Relaxed surfaces of MgCdTi2O6 (R3)

Miller indices refer to the conventional cell with roughly a = 5.2 Å, c = 14.4 Å. A slab's termination, or an adsorbate's site, needn't be the most stable one. Unless it was free, the lattice is the bulk crystal's, which may come from another functional.

A (0001) slab (3 Cd, 3 Mg, 18 O and 6 Ti atoms), relaxed in r2SCAN with the first 10 atoms held:
30
Lattice="5.1626 0 0 -2.5813 4.471 0 0 0 28.1757" pbc="T T F"
Mg 0 2.981 12.102
O 3.533 0.062 13.091
O 0.868 1.381 13.091
O 3.343 3.029 13.091
Ti 2.581 1.49 13.858
Ti 0 0 14.419
O 1.618 0.324 15.297
O 4.073 1.239 15.297
O 2.053 2.908 15.297
Cd 0 2.981 16.074
Mg 0 0 7.957
O 3.295 0.026 8.293
O 0.956 1.604 8.293
O 3.492 2.841 8.293
Ti 0 2.981 9.119
Ti 2.581 1.49 9.559
O -0.958 1.777 10.489
O 1.522 2.753 10.489
O -0.563 4.412 10.489
Cd 0 0 11.398
Mg 2.581 1.49 16.882
O 0.772 1.523 17.833
O -1.649 3.041 17.833
O 0.876 4.378 17.833
Ti 0 0 18.703
Ti 0 2.981 19.125
O -0.533 1.449 20.019
O 1.593 3.285 20.019
O -1.06 4.208 20.019
Cd 2.581 1.49 20.433

A (10-14) slab (4 Cd, 4 Mg, 24 O and 8 Ti atoms), relaxed in r2SCAN with the first 18 atoms held:
40
Lattice="5.1626 0 0 0 7.6234 0 0 0 25.5195" pbc="T T F"
O 4.199 0.569 10.707
O 0.762 4.702 10.746
Ti 0 6.383 11.106
Cd 0 2.472 11.231
Ti 2.581 0.275 11.596
Mg 2.581 4.123 11.55
O 3.449 5.991 11.774
O 2.053 2.044 11.883
O 0.952 7.022 12.596
O 4.073 3.349 12.924
O 3.343 0.575 13.533
O 1.618 4.065 13.494
Ti 2.581 2.256 13.893
Cd 2.581 5.968 14.018
Mg 0 7.619 14.337
Ti 0 3.771 14.383
O 0.868 1.864 14.56
O 4.634 5.54 14.67
O 4.094 3.82 7.426
O 1.695 4.706 7.944
O 3.262 1.16 8.049
Ti 2.726 2.908 8.367
Cd 2.627 6.6 8.379
Ti 0.071 4.352 8.704
Mg 5.05 0.717 8.895
O 0.877 2.491 8.947
O 4.698 6.231 9.015
O 3.552 3.484 9.893
O 1.51 7.481 10.143
O 3.549 2.873 15.399
O 1.475 6.913 15.658
O 0.672 4.001 16.406
O 4.187 7.562 16.415
Cd 0.059 1.796 16.767
Ti 5.067 5.787 16.752
Mg 2.51 3.55 16.948
Ti 2.397 7.276 17.163
O 3.407 5.314 17.363
O 2.122 1.473 17.516
O 1.006 6.386 18.079

A (10-17) slab (6 Cd, 6 Mg, 36 O and 12 Ti atoms), relaxed in r2SCAN with the first 24 atoms held:
60
Lattice="5.1626 0 0 -2.5813 11.4634 0 0 0 26.4621" pbc="T T F"
O 3.449 5.189 11.152
Mg 2.581 3.323 11.39
O 1.618 11.134 11.436
Cd 0 1.644 11.481
O 0.952 6.39 11.699
O 2.053 1.388 12.218
O 3.343 7.758 12.322
Ti 2.581 9.476 12.262
Ti 0 11.065 12.37
O 4.073 2.907 12.91
O 0.868 9.258 13.005
Mg 0 7.392 13.243
O 1.618 3.74 13.289
Cd 2.581 5.712 13.334
O -1.63 10.459 13.552
Ti 2.581 2.081 14.115
O -0.529 5.457 14.071
O 3.343 0.364 14.176
Ti 0 3.67 14.223
O 1.492 6.975 14.763
O 0.868 1.863 14.859
O -0.964 7.809 15.143
Mg 2.581 11.461 15.096
Cd 0 9.781 15.188
O 4.015 1.865 7.464
O 1.591 2.769 7.699
Cd 2.515 4.616 8.143
O -0.574 4.534 8.534
Ti 2.641 1.256 8.609
Ti -0.031 2.71 8.575
O 0.621 10.95 8.704
O 1.553 6.174 9.21
O 0.817 1.004 9.32
O -0.95 7.114 9.638
Cd -0.005 9.005 9.562
Mg 2.408 10.785 9.649
O 3.491 2.22 9.925
Ti 0.015 5.387 10.294
O 2.084 8.82 10.29
O 0.798 3.676 10.476
Ti 2.592 6.975 10.511
O -1.08 10.283 11.082
O 3.567 3.058 15.41
Ti -0.05 6.18 15.948
O 2.031 9.543 15.968
O 0.704 4.406 16.14
Ti 2.549 7.732 16.147
O -1.051 11.147 16.547
Mg 2.558 4.088 16.745
O 3.447 5.895 16.712
O 4.25 0.523 17.041
Cd 0.127 2.374 17.017
O 0.912 7.152 17.244
O 2.207 2.3 17.821
Ti 2.49 0.445 17.892
O -1.83 8.615 17.896
Ti 2.605 10.37 17.867
Mg 0.034 8.514 18.283
O 0.915 10.187 18.612
O -1.49 11.309 19.008

A (01-12) slab (3 Cd, 3 Mg, 18 O and 6 Ti atoms), relaxed in r2SCAN with the first 10 atoms held:
30
Lattice="5.1626 0 0 0 5.6092 0 0 0 24.788" pbc="T T F"
O 4.634 0.287 11.137
O 3.449 3.216 11.259
Cd 2.581 0.983 11.489
Ti 0 3.924 11.574
O 0.952 2.515 12.377
O 1.492 5.009 12.551
Ti 2.581 3.607 13.134
Mg 0 0.852 13.165
O 4.199 4.523 13.327
O 3.343 1.716 13.651
O 2.047 2.517 7.271
O 0.883 5.519 7.549
Cd 0.099 3.414 7.653
Ti 2.363 0.88 7.963
O 3.563 4.922 8.517
O 4.109 1.835 8.703
Ti 5.04 0.325 9.307
Mg 2.628 3.323 9.373
O 1.587 1.305 9.578
O 0.775 4.09 9.869
O 2.028 3.548 14.893
O 0.867 0.899 14.986
Cd 5.089 4.098 15.311
Ti 2.672 1.579 15.431
O 3.493 0.092 16.165
O 3.99 2.6 16.448
Ti 0.181 1.064 16.718
Mg 2.423 4.049 16.862
O 1.542 2.183 17.089
O 0.773 5.086 17.31
